Relaxed structures: In0.3125Ga0.6875As/Al0.125Ga0.875As on GaAs(001)

Each layer is strained to the substrate's lattice, and an alloy is one quasirandom cell.

A superlattice of the two layers (Al4As48Ga35In9), relaxed in r2SCAN:
96
Lattice="7.9917 0 0 0 7.9917 0 0 0 34.7215" pbc="T T T"
In 0.032 4.009 0.803
Ga 3.958 4.02 0.81
In 0.04 7.975 0.798
In 3.959 7.983 0.808
As 5.9 4.083 2.267
As 2.082 3.994 2.397
As 5.999 7.905 2.361
As 1.996 0.01 2.49
In 5.982 2.023 3.823
Ga 2.009 5.978 3.842
Ga 5.977 5.973 3.788
Ga 2.015 2.02 3.867
As 4.02 5.99 5.24
As 7.964 5.974 5.222
As 0.08 2.009 5.345
As 3.919 2 5.366
Ga 4.002 4.032 6.697
Ga 7.983 4.029 6.699
Ga 4.001 7.953 6.694
Ga 7.982 7.952 6.695
As 5.976 0 8.143
As 5.99 3.998 8.125
As 1.999 4.096 8.058
As 2.009 7.89 8.074
In 2.019 2.009 9.572
Ga 5.971 2.014 9.569
Ga 2.015 5.979 9.552
Ga 5.977 5.982 9.559
As 0.014 5.993 10.907
As 7.893 1.991 11.029
As 3.981 5.913 10.997
As 4.09 2.093 11.122
In 0.011 4.034 12.587
Ga 3.998 4.044 12.579
In 0.012 7.945 12.595
In 3.995 7.958 12.592
As 2.098 4 14.137
As 5.903 4.117 14.081
As 2.006 0.006 14.245
As 5.998 7.872 14.192
Ga 2.027 2.028 15.61
In 5.983 2.028 15.597
Ga 2.022 5.972 15.603
Ga 5.976 5.963 15.645
As 0.015 5.968 17.019
As 0.099 2.018 17.094
As 3.913 2.004 17.134
As 3.986 5.985 17.062
Al 0.022 7.972 18.443
Ga 0.025 4.012 18.485
Ga 3.976 4.013 18.504
Ga 3.975 7.973 18.49
As 1.996 4.014 19.923
As 6 3.994 19.877
As 1.986 7.971 19.901
As 6.008 7.989 19.855
Ga 1.997 1.993 21.297
Al 5.996 1.99 21.278
Ga 1.997 5.998 21.33
Ga 5.997 5.996 21.283
As 4.002 1.995 22.694
As 7.986 1.995 22.697
As 4.007 5.995 22.709
As 7.982 5.995 22.712
Ga 3.998 0.002 24.112
Ga 7.99 0.002 24.111
Ga 3.998 3.992 24.11
Ga 7.99 3.992 24.11
As 5.995 0.001 25.516
As 1.996 3.996 25.515
As 5.995 3.993 25.519
As 1.997 7.991 25.513
Ga 1.994 1.996 26.92
Ga 5.997 1.996 26.92
Ga 1.994 5.995 26.921
Ga 5.997 5.995 26.92
As 3.998 1.994 28.317
As 7.988 1.986 28.337
As 3.996 5.997 28.32
As 7.991 6.005 28.34
Ga 3.998 0.001 29.73
Ga 4 3.994 29.714
Ga 7.986 3.994 29.726
Al 7.983 0.001 29.771
As 2.003 3.987 31.111
As 5.986 3.989 31.135
As 2.018 0.01 31.151
As 5.968 0.004 31.175
Ga 2.018 5.975 32.517
Ga 2.023 2.018 32.558
Al 5.966 2.016 32.576
Ga 5.965 5.973 32.561
As 0.004 1.999 33.909
As 0.02 5.989 33.879
As 3.987 2.098 34.018
As 3.964 5.908 33.983
